Relaxed surfaces of Fe13Ge3 (Pm-3m)

Miller indices refer to the conventional cell with roughly a = 5.8 Å. A slab's termination, or an adsorbate's site, needn't be the most stable one. Unless it was free, the lattice is the bulk crystal's, which may come from another functional.

A (110) slab (39 Fe and 9 Ge atoms, net moment 92.1 μB), relaxed in RPBE with the first 24 atoms held:
48
Lattice="5.7993 0 0 0 8.2014 0 0 0 24.4177" pbc="T T F"
Ge 0 2.059 5.681
Ge 0 6.143 5.681
Fe 1.424 0 5.883
Fe 4.376 0 5.883
Fe 2.9 2.035 5.88
Fe 1.474 4.101 5.906
Fe 4.326 4.101 5.906
Fe 2.9 6.166 5.88
Fe 0 0 7.936
Ge 2.9 0 7.92
Fe 1.458 2.077 7.863
Fe 4.341 2.077 7.863
Fe 0 4.101 7.92
Fe 2.9 4.101 7.899
Fe 1.458 6.124 7.863
Fe 4.341 6.124 7.863
Ge 0 2.05 9.947
Fe 2.9 2.05 9.947
Fe 1.468 4.101 9.921
Fe 4.331 4.101 9.921
Ge 0 6.151 9.947
Fe 2.9 6.151 9.947
Fe 1.468 0 9.973
Fe 4.331 0 9.973
Fe 0 0 12.009
Fe 2.9 0 12.007
Fe 1.47 2.022 11.99
Fe 4.33 2.022 11.99
Fe 0 4.101 11.993
Ge 2.9 4.101 11.999
Fe 1.47 6.18 11.99
Fe 4.33 6.18 11.99
Fe 2.9 2.048 14.034
Ge 0 2.052 14.027
Ge 0 6.15 14.027
Fe 2.9 6.153 14.034
Fe 1.482 0 14.073
Fe 4.317 0 14.073
Fe 1.472 4.101 14.076
Fe 4.327 4.101 14.076
Fe 0 4.101 16.014
Fe 0 0 16.059
Fe 1.489 2.07 16.082
Fe 4.311 2.07 16.082
Fe 2.9 4.101 16.076
Fe 1.489 6.132 16.082
Fe 4.311 6.132 16.082
Ge 2.9 0 16.311

A (110) slab (39 Fe and 9 Ge atoms, net moment 92.2 μB), relaxed in RPBE with the first 24 atoms held:
48
Lattice="5.7993 0 0 0 8.2014 0 0 0 24.4177" pbc="T T F"
Ge 2.9 0 5.609
Fe 1.488 2.069 5.829
Fe 4.311 2.069 5.829
Fe 2.9 4.101 5.838
Fe 1.488 6.132 5.829
Fe 4.311 6.132 5.829
Fe 0 0 5.864
Fe 0 4.101 5.901
Fe 1.472 4.101 7.839
Fe 4.327 4.101 7.839
Fe 1.482 0 7.851
Fe 4.317 0 7.851
Fe 2.9 2.048 7.879
Ge 0 2.051 7.884
Ge 0 6.15 7.884
Fe 2.9 6.154 7.879
Fe 0 0 9.921
Fe 2.9 0 9.921
Fe 1.468 2.024 9.921
Fe 4.331 2.024 9.921
Fe 0 4.101 9.921
Ge 2.9 4.101 9.921
Fe 1.468 6.177 9.921
Fe 4.331 6.177 9.921
Fe 1.476 0 11.92
Fe 4.324 0 11.92
Ge 0 2.052 11.997
Fe 2.9 2.052 11.98
Fe 1.471 4.101 11.996
Fe 4.328 4.101 11.996
Ge 0 6.15 11.997
Fe 2.9 6.149 11.98
Fe 0 0 13.965
Ge 2.9 0 13.982
Fe 0 4.101 14.003
Fe 2.9 4.101 14.026
Fe 1.461 2.077 14.068
Fe 4.338 2.077 14.068
Fe 1.461 6.124 14.068
Fe 4.338 6.124 14.068
Fe 1.422 0 16.019
Fe 4.378 0 16.019
Fe 1.473 4.101 16.02
Fe 4.326 4.101 16.02
Fe 2.9 2.037 16.051
Fe 2.9 6.164 16.051
Ge 0 2.059 16.248
Ge 0 6.142 16.248

A (110) slab with H added as an adsorbate (78 Fe, 18 Ge and 1 H atoms, net moment 183.1 μB), relaxed in RPBE with the first 48 atoms held:
97
Lattice="5.7993 8.2014 0 -5.7993 8.2014 0 0 0 24.4177" pbc="T T F"
Ge -2.9 8.201 5.609
Ge 2.9 8.201 5.609
Fe -2.9 4.101 5.838
Fe 2.9 4.101 5.838
Fe -4.311 6.132 5.829
Fe -1.488 6.132 5.829
Fe 1.488 6.132 5.829
Fe 4.311 6.132 5.829
Fe -4.311 10.271 5.829
Fe -1.488 10.271 5.829
Fe 1.488 10.271 5.829
Fe 4.311 10.271 5.829
Fe 0 0 5.864
Fe 0 4.101 5.901
Fe 0 8.201 5.864
Fe 0 12.302 5.901
Fe -1.472 4.101 7.839
Fe 1.472 4.101 7.839
Fe -1.472 12.302 7.839
Fe 1.472 12.302 7.839
Ge 0 2.051 7.884
Fe -2.9 6.154 7.879
Ge 0 6.15 7.884
Fe 2.9 6.154 7.879
Fe -4.317 8.201 7.851
Fe -1.482 8.201 7.851
Fe 1.482 8.201 7.851
Fe 4.317 8.201 7.851
Fe -2.9 10.249 7.879
Fe 2.9 10.249 7.879
Ge 0 10.252 7.884
Ge 0 14.352 7.884
Fe 0 0 9.921
Ge -2.9 4.101 9.921
Fe 0 4.101 9.921
Ge 2.9 4.101 9.921
Fe -4.331 6.177 9.921
Fe -1.468 6.177 9.921
Fe 1.468 6.177 9.921
Fe 4.331 6.177 9.921
Fe -2.9 8.201 9.921
Fe 0 8.201 9.921
Fe 2.9 8.201 9.921
Fe -4.331 10.226 9.921
Fe -1.468 10.226 9.921
Fe 1.468 10.226 9.921
Fe 4.331 10.226 9.921
Fe 0 12.302 9.921
Fe -4.327 8.196 11.912
Fe -1.472 8.196 11.912
Fe 1.471 8.196 11.932
Fe 4.329 8.196 11.932
Ge 0.002 2.046 11.995
Fe -1.47 4.092 11.993
Fe 1.471 4.096 11.995
Fe -2.9 6.142 11.973
Ge -0.001 6.143 11.99
Fe 2.9 6.149 11.977
Fe -2.9 10.249 11.976
Ge -0.002 10.247 11.995
Fe 2.9 10.243 11.982
Fe -1.471 12.298 11.995
Fe 1.47 12.294 11.993
Ge 0.001 14.345 11.99
Fe -0.001 4.091 13.997
Fe 2.9 4.103 14.02
Fe -5.779 8.193 13.977
Ge -2.9 8.195 13.957
Fe -0.021 8.193 13.977
Ge 2.9 8.192 13.998
Fe 0.001 12.293 13.997
Fe 2.9 12.288 14.022
Fe -1.455 2.062 14.066
Fe -1.47 6.11 14.054
Fe 1.453 6.123 14.058
Fe -4.329 10.275 14.064
Fe -1.47 10.275 14.064
Fe 1.455 10.263 14.066
Fe -1.453 14.324 14.058
Fe 1.47 14.311 14.054
Fe -1.482 4.081 16.011
Fe 1.473 4.12 16.016
Fe 2.9 6.183 16.033
Fe -4.365 8.21 16.044
Fe -1.434 8.21 16.044
Fe 1.385 8.206 16.016
Fe 4.415 8.206 16.016
Fe 2.9 10.215 16.047
Fe -1.473 12.322 16.016
Fe 1.482 12.282 16.011
Fe -2.9 6.164 16.053
Fe -2.9 10.267 16.056
Ge 0.024 2.066 16.237
Ge -0.024 6.139 16.226
Ge -0.024 10.268 16.237
Ge 0.024 14.341 16.226
H -2.9 7.781 16.979

A (110) slab with H added as an adsorbate (78 Fe, 18 Ge and 1 H atoms, net moment 183 μB), relaxed in RPBE with the first 48 atoms held:
97
Lattice="5.7993 8.2014 0 -5.7993 8.2014 0 0 0 24.4177" pbc="T T F"
Ge -2.9 8.201 5.609
Ge 2.9 8.201 5.609
Fe -2.9 4.101 5.838
Fe 2.9 4.101 5.838
Fe -4.311 6.132 5.829
Fe -1.488 6.132 5.829
Fe 1.488 6.132 5.829
Fe 4.311 6.132 5.829
Fe -4.311 10.271 5.829
Fe -1.488 10.271 5.829
Fe 1.488 10.271 5.829
Fe 4.311 10.271 5.829
Fe 0 0 5.864
Fe 0 4.101 5.901
Fe 0 8.201 5.864
Fe 0 12.302 5.901
Fe -1.472 4.101 7.839
Fe 1.472 4.101 7.839
Fe -1.472 12.302 7.839
Fe 1.472 12.302 7.839
Ge 0 2.051 7.884
Fe -2.9 6.154 7.879
Ge 0 6.15 7.884
Fe 2.9 6.154 7.879
Fe -4.317 8.201 7.851
Fe -1.482 8.201 7.851
Fe 1.482 8.201 7.851
Fe 4.317 8.201 7.851
Fe -2.9 10.249 7.879
Fe 2.9 10.249 7.879
Ge 0 10.252 7.884
Ge 0 14.352 7.884
Fe 0 0 9.921
Ge -2.9 4.101 9.921
Fe 0 4.101 9.921
Ge 2.9 4.101 9.921
Fe -4.331 6.177 9.921
Fe -1.468 6.177 9.921
Fe 1.468 6.177 9.921
Fe 4.331 6.177 9.921
Fe -2.9 8.201 9.921
Fe 0 8.201 9.921
Fe 2.9 8.201 9.921
Fe -4.331 10.226 9.921
Fe -1.468 10.226 9.921
Fe 1.468 10.226 9.921
Fe 4.331 10.226 9.921
Fe 0 12.302 9.921
Fe -4.33 8.201 11.912
Fe -1.469 8.201 11.912
Fe 1.472 8.201 11.922
Fe 4.327 8.201 11.922
Ge 0 2.052 11.992
Fe -1.471 4.102 11.994
Fe 1.471 4.099 11.994
Ge 0 6.149 11.992
Fe -2.9 6.152 11.975
Fe 2.9 6.15 11.975
Fe -2.9 10.251 11.975
Ge 0 10.254 11.992
Fe 2.9 10.253 11.975
Fe -1.471 12.3 11.994
Fe 1.471 12.304 11.994
Ge 0 14.351 11.992
Fe 0 0 13.965
Fe -2.9 4.106 14.021
Fe 0 4.101 13.997
Ge -2.9 8.201 13.952
Fe 0 8.201 13.965
Ge 2.9 8.201 13.979
Fe -2.9 12.297 14.021
Fe 0 12.302 13.997
Fe -1.462 2.077 14.054
Fe 1.464 2.075 14.063
Fe -1.464 6.127 14.063
Fe 1.462 6.125 14.054
Fe -1.464 10.276 14.063
Fe 1.462 10.278 14.054
Fe -1.462 14.326 14.054
Fe 1.464 14.328 14.063
Fe -1.482 4.107 16.015
Fe 1.482 4.095 16.015
Fe 2.9 6.165 16.037
Fe -4.409 8.201 16.015
Fe -1.39 8.201 16.014
Fe 1.41 8.201 16.009
Fe 4.389 8.201 16.009
Fe 2.9 10.237 16.037
Fe -1.482 12.296 16.015
Fe 1.482 12.308 16.015
Fe -2.9 6.193 16.068
Fe -2.9 10.209 16.068
Ge -0.008 2.066 16.223
Ge 0.008 6.136 16.223
Ge 0.008 10.267 16.223
Ge -0.008 14.337 16.223
H -2.9 8.201 16.941

A (110) slab with H added as an adsorbate (78 Fe, 18 Ge and 1 H atoms, net moment 183.3 μB), relaxed in RPBE with the first 48 atoms held:
97
Lattice="5.7993 8.2014 0 -5.7993 8.2014 0 0 0 24.4177" pbc="T T F"
Ge 0 2.059 5.681
Ge 0 6.143 5.681
Ge 0 10.26 5.681
Ge 0 14.344 5.681
Fe -1.474 4.101 5.906
Fe 1.474 4.101 5.906
Fe -2.9 6.166 5.88
Fe 2.9 6.166 5.88
Fe -4.376 8.201 5.883
Fe -1.424 8.201 5.883
Fe 1.424 8.201 5.883
Fe 4.376 8.201 5.883
Fe -2.9 10.236 5.88
Fe 2.9 10.236 5.88
Fe -1.474 12.302 5.906
Fe 1.474 12.302 5.906
Fe 0 0 7.936
Fe -1.458 2.077 7.863
Fe 1.458 2.077 7.863
Fe -2.9 4.101 7.899
Fe 0 4.101 7.92
Fe 2.9 4.101 7.899
Fe -1.458 6.124 7.863
Fe 1.458 6.124 7.863
Ge -2.9 8.201 7.92
Fe 0 8.201 7.936
Ge 2.9 8.201 7.92
Fe -1.458 10.279 7.863
Fe 1.458 10.279 7.863
Fe 0 12.302 7.92
Fe -1.458 14.326 7.863
Fe 1.458 14.326 7.863
Ge 0 2.05 9.947
Fe -1.468 4.101 9.921
Fe 1.468 4.101 9.921
Fe -2.9 6.151 9.947
Ge 0 6.151 9.947
Fe 2.9 6.151 9.947
Fe -2.9 10.252 9.947
Ge 0 10.252 9.947
Fe 2.9 10.252 9.947
Fe -1.468 12.302 9.921
Fe 1.468 12.302 9.921
Ge 0 14.353 9.947
Fe -4.331 8.201 9.973
Fe -1.468 8.201 9.973
Fe 1.468 8.201 9.973
Fe 4.331 8.201 9.973
Fe 0.004 4.098 11.993
Ge 2.896 4.098 12.006
Fe -4.329 6.178 11.994
Fe -1.468 6.18 11.988
Fe 1.471 6.179 11.991
Fe 4.331 6.174 12.001
Fe -2.9 8.199 12.009
Fe 0 8.201 12.01
Fe 2.903 8.196 12.009
Fe -4.33 10.219 11.99
Fe -1.471 10.224 11.995
Fe 1.473 10.217 11.994
Fe 4.331 10.22 11.993
Fe 0.005 12.298 12.006
Ge 2.896 12.3 11.998
Fe 0.001 16.398 12.012
Ge -0.001 2.037 14.029
Fe -2.892 6.14 14.037
Ge 0.004 6.143 14.025
Fe 2.893 6.142 14.045
Fe -2.905 10.247 14.039
Fe 2.91 10.236 14.04
Ge 0.002 10.254 14.03
Ge 0.011 14.33 14.039
Fe -1.469 4.094 14.06
Fe 1.453 4.092 14.094
Fe -4.313 8.188 14.077
Fe -1.484 8.199 14.071
Fe 1.483 8.199 14.071
Fe 4.326 8.183 14.077
Fe -1.476 12.296 14.088
Fe 1.494 12.287 14.099
Fe -0.013 4.08 16.043
Fe 0.012 12.289 16.032
Fe -2.853 4.069 16.103
Fe 2.879 4.088 16.087
Fe -4.278 6.096 16.094
Fe 1.471 6.122 16.092
Fe 4.305 6.106 16.09
Fe -1.473 6.152 16.075
Fe 0.005 8.21 16.054
Fe -4.309 10.244 16.086
Fe 4.331 10.231 16.09
Fe -1.497 10.271 16.088
Fe 1.495 10.26 16.091
Fe 0.009 16.363 16.059
Ge -2.901 8.189 16.326
Ge 2.908 8.189 16.301
H -1.393 3.472 17.053

A (110) slab (78 Fe and 18 Ge atoms, net moment 183.6 μB), relaxed in RPBE with the first 48 atoms held:
96
Lattice="5.7993 8.2014 0 -5.7993 8.2014 0 0 0 24.4177" pbc="T T F"
Ge -2.9 8.201 5.609
Ge 2.9 8.201 5.609
Fe -2.9 4.101 5.838
Fe 2.9 4.101 5.838
Fe -4.311 6.132 5.829
Fe -1.488 6.132 5.829
Fe 1.488 6.132 5.829
Fe 4.311 6.132 5.829
Fe -4.311 10.271 5.829
Fe -1.488 10.271 5.829
Fe 1.488 10.271 5.829
Fe 4.311 10.271 5.829
Fe 0 0 5.864
Fe 0 4.101 5.901
Fe 0 8.201 5.864
Fe 0 12.302 5.901
Fe -1.472 4.101 7.839
Fe 1.472 4.101 7.839
Fe -1.472 12.302 7.839
Fe 1.472 12.302 7.839
Ge 0 2.051 7.884
Fe -2.9 6.154 7.879
Ge 0 6.15 7.884
Fe 2.9 6.154 7.879
Fe -4.317 8.201 7.851
Fe -1.482 8.201 7.851
Fe 1.482 8.201 7.851
Fe 4.317 8.201 7.851
Fe -2.9 10.249 7.879
Fe 2.9 10.249 7.879
Ge 0 10.252 7.884
Ge 0 14.352 7.884
Fe 0 0 9.921
Ge -2.9 4.101 9.921
Fe 0 4.101 9.921
Ge 2.9 4.101 9.921
Fe -4.331 6.177 9.921
Fe -1.468 6.177 9.921
Fe 1.468 6.177 9.921
Fe 4.331 6.177 9.921
Fe -2.9 8.201 9.921
Fe 0 8.201 9.921
Fe 2.9 8.201 9.921
Fe -4.331 10.226 9.921
Fe -1.468 10.226 9.921
Fe 1.468 10.226 9.921
Fe 4.331 10.226 9.921
Fe 0 12.302 9.921
Fe -4.325 8.212 11.917
Fe -1.475 8.212 11.917
Fe 1.474 8.212 11.923
Fe 4.325 8.212 11.923
Ge 0.001 2.062 11.995
Fe -1.471 4.108 11.994
Fe 1.471 4.113 11.994
Fe -2.9 6.159 11.977
Ge -0.001 6.16 11.993
Fe 2.9 6.163 11.98
Fe -2.9 10.265 11.978
Ge -0.001 10.264 11.995
Fe 2.9 10.262 11.981
Fe -1.471 12.314 11.994
Fe 1.471 12.31 11.994
Ge 0.001 14.361 11.993
Fe 0.008 0.021 13.964
Fe -2.9 4.119 14.021
Fe 0 4.122 13.997
Fe 2.9 4.128 14.022
Ge -2.9 8.222 13.974
Fe -0.008 8.223 13.964
Ge 2.9 8.223 13.985
Fe 0 12.324 13.997
Fe -1.457 2.096 14.068
Fe 1.464 2.101 14.062
Fe -4.337 6.144 14.059
Fe -1.462 6.144 14.059
Fe 1.456 6.15 14.066
Fe 4.343 6.15 14.066
Fe -1.464 10.302 14.062
Fe 1.457 10.297 14.068
Fe -1.47 4.121 16.014
Fe 1.471 4.142 16.015
Fe -2.9 6.182 16.037
Fe 2.9 6.203 16.046
Fe -4.36 8.233 16.018
Fe -1.439 8.233 16.018
Fe 1.406 8.235 16.012
Fe 4.393 8.235 16.012
Fe -2.9 10.281 16.045
Fe -1.471 12.343 16.015
Fe 1.47 12.323 16.014
Fe 2.9 10.263 16.051
Ge 0.017 2.09 16.246
Ge -0.016 6.176 16.242
Ge -0.017 10.291 16.246
Ge 0.016 14.377 16.242
